Relaxed surfaces of Ag2CdSiO4 (I-4)

Miller indices refer to the conventional cell with roughly a = 5.9 Å, c = 6.4 Å. A slab's termination, or an adsorbate's site, needn't be the most stable one. Unless it was free, the lattice is the bulk crystal's, which may come from another functional.

A (101) slab (12 Ag, 6 Cd, 24 O and 6 Si atoms), relaxed in r2SCAN with the first 18 atoms held:
48
Lattice="5.8367 0 0 0 8.5476 0 0 0 27.1921" pbc="T T F"
Ag 0 1.429 11.464
Ag 2.918 5.703 11.464
O 1.006 3.618 12.303
O 3.924 7.892 12.303
Cd 2.918 2.569 12.53
Cd 0 6.843 12.53
O 2.036 0.817 13.51
O 4.954 5.091 13.51
O 4.831 2.413 13.592
Si 0 3.71 13.596
O 1.913 6.687 13.592
Si 2.918 7.984 13.596
Ag 0 0.576 14.662
Ag 2.918 4.85 14.662
O 0.882 3.717 14.98
O 3.801 7.991 14.98
Ag 2.918 1.717 15.728
Ag 0 5.991 15.728
Ag 2.071 0.778 7.617
O 3.005 2.717 7.798
O 1.317 7.372 7.903
Cd 3.16 6.399 8.444
Cd 4.918 1.946 8.518
O 4.688 8.339 8.484
O 5.184 5.879 9
Si 0.069 7.351 8.995
Si 2.386 3.111 9.284
O 0.87 2.532 9.424
O 2.4 4.706 9.561
Ag 2.784 0.025 10.436
O 3.392 2.348 10.355
O 0.625 7.772 10.483
Ag 5.783 4.609 10.626
O 4.141 4.543 16.652
O 0.845 7.838 16.727
O 5.065 1.358 16.85
Cd 2.922 7.125 16.869
Cd 0.227 3.271 17.016
Si 5.694 0.13 17.748
O 2.305 2.86 17.66
Si 3.148 4.235 17.956
O 2.073 5.463 18.035
O 4.476 7.715 18.281
Ag 2.878 0.839 18.775
Ag 5.822 5.592 18.759
O 0.646 0.728 19.053
O 4.108 4.139 19.283
Ag 5.281 2.413 19.543

A (100) slab (8 Ag, 4 Cd, 16 O and 4 Si atoms), relaxed in r2SCAN with the first 12 atoms held:
32
Lattice="5.8367 0 0 0 6.2445 0 0 0 25.1666" pbc="T T F"
Ag 0 0 11.124
Ag 2.918 1.561 11.124
Cd 0 3.122 11.124
Si 2.918 4.683 11.124
O 1.913 3.733 12.007
O 3.801 5.633 12.13
O 4.954 2.511 13.037
O 1.006 0.611 13.16
Cd 2.918 0 14.042
Si 0 1.561 14.042
Ag 2.918 3.122 14.042
Ag 0 4.683 14.042
O 0.629 0.509 7.318
O 4.886 2.819 7.336
Ag 5.716 4.751 7.44
Si 5.61 1.638 8.197
Ag 2.824 3.281 8.269
Cd 2.51 0.421 8.35
O 4.473 0.812 9.052
O 0.916 2.277 9.221
O 1.955 5.551 10.125
O 3.944 3.745 10.272
O 4.811 0.623 14.894
O 0.964 2.429 15.042
O 2.003 5.4 15.945
O 4.282 3.934 16.114
Cd 0.408 3.544 16.817
Ag 0.094 0.159 16.897
Si 3.145 4.76 16.97
Ag 3.039 1.629 17.727
O 2.29 3.631 17.849
O 3.869 5.941 17.831

A (101) slab (6 Ag, 3 Cd, 12 O and 3 Si atoms), relaxed in r2SCAN with the first 8 atoms held:
24
Lattice="5.1751 0 0 1.8837 4.8201 0 0 0 26.3535" pbc="T T F"
O 4.911 1.038 11.464
Cd 4.699 3.209 11.691
O 1.469 3.468 12.671
O 1.866 0.056 12.753
Si 0.228 0.156 12.757
Ag 2.815 1.922 13.823
O 4.899 0.88 14.141
Ag 5.403 3.689 14.889
O 3.312 3.846 7.263
Cd 1.347 1.06 7.634
O 5.577 2.779 8.378
Si 3.951 2.982 8.473
O 3.296 1.478 8.57
Ag 6.521 4.533 9.473
O 3.621 3.768 9.901
Ag 2.118 1.449 10.59
O 3.33 3.235 15.818
Cd 0.986 0.632 15.856
O 2.875 0.858 16.973
Si 3.565 2.346 17.194
O 5.169 2.023 17.38
Ag 6.138 4.08 17.752
O 2.886 3.091 18.478
Ag 1.365 0.53 18.794

A (001) slab (16 Ag, 8 Cd, 32 O and 8 Si atoms), relaxed in r2SCAN with the first 20 atoms held:
64
Lattice="8.2543 0 0 0 8.2543 0 0 0 26.8891" pbc="T T F"
Si 2.064 2.064 11.883
Ag 6.191 2.064 11.883
Ag 2.064 6.191 11.883
Si 6.191 6.191 11.883
O 3.399 1.976 12.833
O 0.728 2.151 12.833
O 7.526 6.103 12.833
O 4.856 6.278 12.833
Ag 0 0 13.445
Cd 4.127 0 13.445
Cd 0 4.127 13.445
Ag 4.127 4.127 13.445
O 6.103 0.728 14.056
O 6.278 3.399 14.056
O 1.976 4.856 14.056
O 2.151 7.526 14.056
Ag 2.064 2.064 15.006
Si 6.191 2.064 15.006
Si 2.064 6.191 15.006
Ag 6.191 6.191 15.006
Ag 0 0 7.497
O 5.899 0.935 7.452
O 2.355 7.319 7.452
Cd 4.127 0 7.561
O 5.863 3.636 8.027
O 2.392 4.618 8.027
Ag 1.035 3.074 8.365
Ag 7.22 5.18 8.365
Si 6.151 2.138 8.574
Si 2.104 6.116 8.574
O 7.714 1.804 9.037
O 0.54 6.45 9.037
O 5.114 1.987 9.847
Cd 4.127 4.127 9.804
O 3.141 6.267 9.847
Ag 4.127 0 10.394
Cd 0 0 10.466
Ag 0 4.127 10.705
O 1.939 0.707 10.965
O 2.156 3.432 10.961
O 6.098 4.822 10.961
O 6.315 7.547 10.965
O 7.557 1.956 15.92
O 4.826 2.127 15.917
O 3.428 6.127 15.917
O 0.697 6.299 15.92
Ag 4.127 0 16.231
Ag 0 4.127 16.354
Cd 4.127 4.127 16.534
Cd 0 0 16.74
O 2.169 3.104 17.073
O 6.085 5.15 17.073
O 1.902 0.514 17.762
O 6.353 7.74 17.762
Si 2.097 2.043 18.334
Si 6.158 6.211 18.334
Ag 5.162 1.029 18.618
Ag 3.092 7.225 18.618
O 3.485 2.171 19.224
Cd 0 4.127 19.242
O 4.769 6.083 19.224
O 0.826 2.352 19.3
O 7.428 5.902 19.3
Ag 4.127 4.127 19.397

A (301) slab (12 Ag, 6 Cd, 24 O and 6 Si atoms), relaxed in r2SCAN with the first 20 atoms held:
48
Lattice="5.8367 0 0 2.9183 9.8109 0 0 0 26.0554" pbc="T T F"
O 6.842 4.204 10.915
Ag 5.837 1.867 11.111
O 4.954 6.054 11.362
O 3.801 9.305 11.425
Cd 2.918 3.358 11.576
Si 5.837 4.848 12.04
Ag 2.918 6.339 12.504
O 4.831 3.679 12.6
O 3.924 0.355 12.772
Ag 5.837 7.829 12.969
O 2.036 2.205 13.22
O 6.719 5.456 13.283
Cd 2.918 9.319 13.433
Si 2.918 0.999 13.898
Ag 5.837 2.49 14.362
O 4.831 9.64 14.457
O 3.924 6.316 14.63
Ag 2.918 3.98 14.826
O 3.801 1.607 15.14
O 7.873 8.167 15.077
O 4.654 2.722 7.397
Cd 6.112 1.326 8.037
O 2.353 1.417 8.239
O 2.459 4.097 8.156
Si 3.33 2.73 8.362
Ag 6.052 4.178 8.683
Ag 3.347 5.871 8.693
O 4.038 7.858 9.116
O 7.99 9.72 9.318
O 3.978 2.664 9.889
Cd 5.915 7.369 9.888
Si 2.995 8.623 10.152
Ag 2.94 0.438 10.41
O 7.787 7.507 10.759
Cd 5.865 5.394 15.274
Si 2.928 6.981 15.743
Ag 5.862 8.279 16.012
O 1.964 5.802 16.327
O 5.454 3.592 16.439
O 3.844 7.637 16.997
Cd 3.541 2.139 17.162
Ag 3.209 9.683 17.479
Si 6.108 3.171 17.902
O 1.878 3.024 17.973
Ag 4.793 6.03 18.059
O 5.39 1.717 18.228
Ag 2.111 5.303 18.563
O 5.718 4.402 18.927
